Relaxed structures: P6/mmm FeSn(0001) on P63/mmc Ru(0001)

1 cell of FeSn(0001) on 4 of Ru(0001), with [2-1-10] along [11-20]; the film is strained by +2.1% and +2.1% in the plane and −2.2% along its normal. The learned potential PET-MAD placed the film on the substrate, for up to three pairs of terminations. DFT then relaxed up to 6 Å on each side of the interface, with the rest of the substrate held and the rest of the film rigid, and the same atoms of each slab alone.

The interface (9 Fe, 24 Ru and 9 Sn atoms), relaxed in r2SCAN+rVV10:
42
Lattice="5.3983 0 0 -2.6992 4.6751 0 0 0 38.4" pbc="T T F"
Ru 0.001 1.557 7.37
Ru 2.7 1.557 7.37
Ru -1.349 3.895 7.37
Ru 1.35 3.895 7.37
Ru 1.35 0.779 9.422
Ru 4.049 0.779 9.422
Ru 0 3.117 9.422
Ru 2.699 3.117 9.422
Ru -0.001 1.557 11.574
Ru 2.699 1.557 11.574
Ru -1.35 3.895 11.574
Ru 1.349 3.895 11.574
Ru 1.342 0.784 13.699
Ru 4.04 0.783 13.699
Ru -0.01 3.121 13.707
Ru 2.69 3.119 13.699
Ru -0.004 1.56 15.823
Ru 2.698 1.558 15.828
Ru -1.353 3.896 15.822
Ru 1.345 3.895 15.823
Ru 1.324 0.774 17.906
Ru 4.058 0.772 17.904
Ru -0.01 3.121 17.903
Ru 2.69 3.139 17.906
Fe -0.004 1.528 20.06
Fe -1.374 3.909 20.06
Fe 1.372 3.912 20.06
Sn 2.697 1.558 20.259
Sn -0.001 3.116 22.293
Sn 2.697 4.675 22.305
Fe -0.003 1.559 24.521
Sn 2.696 1.559 24.521
Fe -1.352 3.896 24.521
Fe 1.347 3.896 24.521
Sn 5.396 0 26.711
Sn -0.003 3.117 26.711
Fe -0.003 1.559 28.901
Sn 2.696 1.559 28.901
Fe -1.352 3.896 28.901
Fe 1.347 3.896 28.901
Sn 5.396 0 31.09
Sn -0.003 3.117 31.09

The strained slab of P6/mmm FeSn(0001) alone (9 Fe and 9 Sn atoms), relaxed in r2SCAN+rVV10:
18
Lattice="5.3983 0 0 -2.6992 4.6751 0 0 0 24" pbc="T T F"
Sn 2.698 1.566 6.087
Fe -1.349 3.903 6.444
Fe 1.347 3.902 6.436
Fe -0.001 1.565 6.46
Sn 0.007 0.005 8.668
Sn -0.009 3.117 8.67
Fe 0 1.558 10.905
Sn 2.699 1.558 10.905
Fe -1.35 3.895 10.905
Fe 1.349 3.895 10.905
Sn 0 3.116 13.095
Sn -2.699 4.675 13.095
Fe 0 1.558 15.284
Sn 2.699 1.558 15.284
Fe -1.35 3.895 15.284
Fe 1.349 3.895 15.284
Sn 0 3.116 17.474
Sn -2.699 4.675 17.474
